Relaxed structures: Pm-3m BaSnO3(110) on Cmcm BaCu4S3(011)

3 cells of BaSnO3(110) on 1 of BaCu4S3(011), with [001] along [100]; the film is strained by −0.1% and −4.8% in the plane and +1.7% along its normal. The learned potential PET-MAD placed the film on the substrate, for up to three pairs of terminations. DFT then relaxed up to 6 Å on each side of the interface, with the rest of the substrate held and the rest of the film rigid, and the same atoms of each slab alone.

The interface (33 Ba, 48 Cu, 63 O, 36 S and 21 Sn atoms), relaxed in r2SCAN+rVV10:
201
Lattice="3.9271 0 0 0 17.4727 0 0 0 60.48" pbc="T T F"
S 3.926 16.684 7.599
S 1.961 13.079 7.656
Cu 1.958 15.527 7.679
Cu 3.924 14.066 7.776
S 0.043 3.868 8.066
Cu 0.033 6.077 8.256
Cu 2.007 4.534 8.798
Ba 1.966 1.136 9.121
S 0.027 7.955 9.319
Ba 1.986 10.475 9.437
Cu 0.002 15.836 9.738
Cu 1.956 13.907 9.784
Cu 1.991 6.909 9.927
Cu 0.062 4.926 10.382
S 0.017 12.422 10.844
S 1.965 15.871 10.887
S 0.005 1.511 11.549
S 2.015 5.187 11.629
Cu 1.98 12.669 12.098
Cu 3.885 3.587 12.348
Cu 0.01 10.682 12.335
S 1.973 9.51 12.472
Cu 1.964 1.686 12.677
Ba 0 7.228 13.234
Ba 0 16.042 13.289
Cu 1.964 4.112 13.846
S 1.964 13.684 14.082
Cu 0 12.591 14.21
Cu 0 2.18 14.32
Cu 1.964 10.878 14.293
S 1.964 0.769 14.843
S 0 4.357 14.919
S 1.964 7.269 15.722
S 0 10.856 15.797
Cu 0 0.747 16.348
Cu 1.964 9.445 16.321
Cu 1.964 16.507 16.431
S 0 15.414 16.559
Cu 0 7.514 16.794
Ba 1.964 4.397 17.406
Ba 1.964 13.056 17.351
Cu 0 9.939 17.963
S 0 2.039 18.199
Cu 1.964 0.946 18.327
Cu 1.964 8.008 18.437
Cu 0 16.706 18.41
S 0 6.597 18.961
S 1.964 10.184 19.036
S 0 13.096 19.839
S 1.964 16.683 19.914
Cu 0 15.273 20.438
Cu 0 4.862 20.548
Cu 1.964 6.575 20.465
S 1.964 3.768 20.676
Cu 1.964 13.341 20.912
Ba 0 1.411 21.469
Ba 0 10.225 21.524
Cu 1.964 15.767 22.081
S 1.964 7.867 22.316
Cu 0 6.774 22.444
Cu 1.964 5.06 22.527
Cu 0 13.835 22.554
S 1.964 12.425 23.078
S 0 16.012 23.153
S 1.964 1.451 23.956
S 0 5.038 24.031
Cu 1.964 3.627 24.555
Cu 0 12.402 24.582
Cu 1.964 10.689 24.665
S 0 9.596 24.793
Cu 0 1.696 25.029
Ba 1.964 7.238 25.586
Ba 1.964 16.052 25.641
Cu 0.023 4.123 26.332
Cu 1.939 12.711 26.329
S 3.904 13.871 26.287
Cu 3.898 10.837 26.631
Cu 1.965 2.211 26.71
S 0.009 0.795 27.284
S 1.99 4.299 27.482
S 1.953 11.017 27.817
S 0.07 7.227 28.125
Cu 0.484 9.389 28.631
Cu 1.972 0.7 28.718
Cu 3.924 16.411 28.685
S 1.959 15.34 28.932
Cu 2.055 7.487 29.193
Ba 3.917 12.999 29.276
Cu 0.015 0.815 30.365
Ba 0.042 4.389 30.412
S 3.893 10.414 30.573
Cu 0.015 7.994 30.811
Cu 1.979 16.587 30.751
Cu 1.937 9.566 30.98
S 1.98 1.47 31.087
S 1.987 7.037 31.583
O 1.994 4.214 32.409
O 1.997 15.983 32.576
O 1.991 10.153 32.863
O 0.031 14 33.513
O 0.03 2.473 33.74
Sn 1.993 2.784 33.81
Sn 1.995 14.404 33.836
Ba 0.031 17.244 33.788
Ba 0.029 5.615 33.916
Ba 0.03 11.349 33.891
O 0.03 8.278 34.041
Sn 1.994 8.539 33.969
O 1.994 1.214 35.249
O 1.993 6.955 35.331
O 1.994 12.891 35.33
O 1.993 4.109 35.365
O 1.994 15.755 35.374
O 1.994 9.873 35.538
Ba 0.03 2.661 36.822
O 0.03 5.54 36.833
Sn 1.994 17.247 36.823
O 0.03 17.252 36.796
Sn 1.994 5.586 36.863
Ba 0.03 8.503 36.888
Sn 1.994 11.423 36.854
O 0.03 11.464 36.862
Ba 0.03 14.301 36.862
O 1.994 1.225 38.33
O 1.994 4.137 38.33
O 1.994 7.05 38.33
O 1.994 9.962 38.33
O 1.994 12.874 38.33
O 1.994 15.786 38.33
O 0.03 2.681 39.812
Sn 1.994 2.681 39.812
Ba 0.03 5.593 39.812
O 0.03 8.505 39.812
Sn 1.994 8.505 39.812
Ba 0.03 11.418 39.812
O 0.03 14.33 39.812
Sn 1.994 14.33 39.812
Ba 0.03 17.242 39.812
O 1.994 1.225 41.295
O 1.994 4.137 41.295
O 1.994 7.05 41.295
O 1.994 9.962 41.295
O 1.994 12.874 41.295
O 1.994 15.786 41.295
Ba 0.03 2.681 42.778
O 0.03 5.593 42.778
Sn 1.994 5.593 42.778
Ba 0.03 8.505 42.778
O 0.03 11.418 42.778
Sn 1.994 11.418 42.778
Ba 0.03 14.33 42.778
O 0.03 17.242 42.778
Sn 1.994 17.242 42.778
O 1.994 1.225 44.261
O 1.994 4.137 44.261
O 1.994 7.05 44.261
O 1.994 9.962 44.261
O 1.994 12.874 44.261
O 1.994 15.786 44.261
O 0.03 2.681 45.743
Sn 1.994 2.681 45.743
Ba 0.03 5.593 45.743
O 0.03 8.505 45.743
Sn 1.994 8.505 45.743
Ba 0.03 11.418 45.743
O 0.03 14.33 45.743
Sn 1.994 14.33 45.743
Ba 0.03 17.242 45.743
O 1.994 1.225 47.226
O 1.994 4.137 47.226
O 1.994 7.05 47.226
O 1.994 9.962 47.226
O 1.994 12.874 47.226
O 1.994 15.786 47.226
Ba 0.029 2.654 48.666
O 0.03 5.602 48.715
Sn 1.994 5.595 48.72
Ba 0.029 8.478 48.666
O 0.03 11.426 48.715
Sn 1.994 11.419 48.72
Ba 0.029 14.302 48.666
Sn 1.994 17.243 48.72
O 0.03 17.25 48.715
O 1.994 4.04 50.062
O 1.994 9.864 50.062
O 1.994 15.688 50.062
O 1.993 1.175 50.282
O 1.993 7 50.282
O 1.993 12.824 50.282
Sn 1.994 2.757 51.627
Sn 1.994 8.581 51.627
Sn 1.994 14.405 51.627
Ba 0.03 5.485 51.847
Ba 0.03 11.31 51.847
Ba 0.03 17.134 51.847
O 0.03 2.29 51.891
O 0.03 8.114 51.891
O 0.03 13.938 51.891
O 1.994 4.264 52.867
O 1.994 10.088 52.867
O 1.994 15.912 52.867

The strained slab of Pm-3m BaSnO3(110) alone (21 Ba, 63 O and 21 Sn atoms), relaxed in r2SCAN+rVV10:
105
Lattice="3.9271 0 0 0 17.4727 0 0 0 33.6" pbc="T T F"
O 1.996 4.295 6.712
O 1.996 10.12 6.712
O 1.996 15.944 6.712
O 0.032 2.357 7.727
Ba 0.032 5.541 7.711
O 0.032 8.181 7.727
Ba 0.032 11.365 7.711
O 0.032 14.005 7.727
Ba 0.032 17.189 7.711
Sn 1.995 2.81 7.963
Sn 1.995 8.634 7.963
Sn 1.995 14.459 7.963
O 1.995 1.23 9.302
O 1.995 7.055 9.302
O 1.995 12.879 9.301
O 1.995 4.101 9.52
O 1.995 9.925 9.52
O 1.995 15.749 9.52
Ba 0.031 2.708 10.906
O 0.032 5.654 10.88
Sn 1.995 5.651 10.856
Ba 0.031 8.532 10.906
O 0.032 11.478 10.88
Sn 1.995 11.475 10.856
Ba 0.031 14.357 10.906
O 0.032 17.302 10.88
Sn 1.995 17.299 10.856
O 1.995 1.278 12.353
O 1.995 4.191 12.353
O 1.995 7.103 12.353
O 1.995 10.015 12.353
O 1.995 12.927 12.353
O 1.995 15.839 12.353
O 0.032 2.735 13.836
Sn 1.995 2.735 13.836
Ba 0.032 5.647 13.836
O 0.032 8.559 13.836
Sn 1.995 8.559 13.836
Ba 0.032 11.471 13.836
O 0.032 14.383 13.836
Sn 1.995 14.383 13.836
Ba 0.032 17.295 13.836
O 1.995 1.278 15.319
O 1.995 4.191 15.319
O 1.995 7.103 15.319
O 1.995 10.015 15.319
O 1.995 12.927 15.319
O 1.995 15.839 15.319
Ba 0.032 2.735 16.801
O 0.032 5.647 16.801
Sn 1.995 5.647 16.801
Ba 0.032 8.559 16.801
O 0.032 11.471 16.801
Sn 1.995 11.471 16.801
Ba 0.032 14.383 16.801
O 0.032 17.295 16.801
Sn 1.995 17.295 16.801
O 1.995 1.278 18.284
O 1.995 4.191 18.284
O 1.995 7.103 18.284
O 1.995 10.015 18.284
O 1.995 12.927 18.284
O 1.995 15.839 18.284
O 0.032 2.735 19.767
Sn 1.995 2.735 19.767
Ba 0.032 5.647 19.767
O 0.032 8.559 19.767
Sn 1.995 8.559 19.767
Ba 0.032 11.471 19.767
O 0.032 14.383 19.767
Sn 1.995 14.383 19.767
Ba 0.032 17.295 19.767
O 1.995 1.278 21.25
O 1.995 4.191 21.25
O 1.995 7.103 21.25
O 1.995 10.015 21.25
O 1.995 12.927 21.25
O 1.995 15.839 21.25
Ba 0.031 2.707 22.689
Sn 1.995 5.648 22.744
O 0.032 5.655 22.738
Ba 0.031 8.531 22.689
O 0.032 11.479 22.738
Sn 1.995 11.472 22.744
Ba 0.031 14.355 22.689
O 0.032 17.303 22.738
Sn 1.995 17.296 22.744
O 1.995 4.093 24.085
O 1.995 9.917 24.085
O 1.995 15.742 24.085
O 1.994 1.228 24.305
O 1.994 7.053 24.305
O 1.994 12.877 24.305
Sn 1.996 2.81 25.65
Sn 1.996 8.634 25.65
Sn 1.996 14.458 25.65
O 0.031 2.343 25.914
Ba 0.032 5.538 25.871
O 0.031 8.167 25.914
Ba 0.032 11.363 25.871
O 0.031 13.991 25.914
Ba 0.032 17.187 25.871
O 1.995 4.317 26.89
O 1.995 10.141 26.89
O 1.995 15.965 26.89
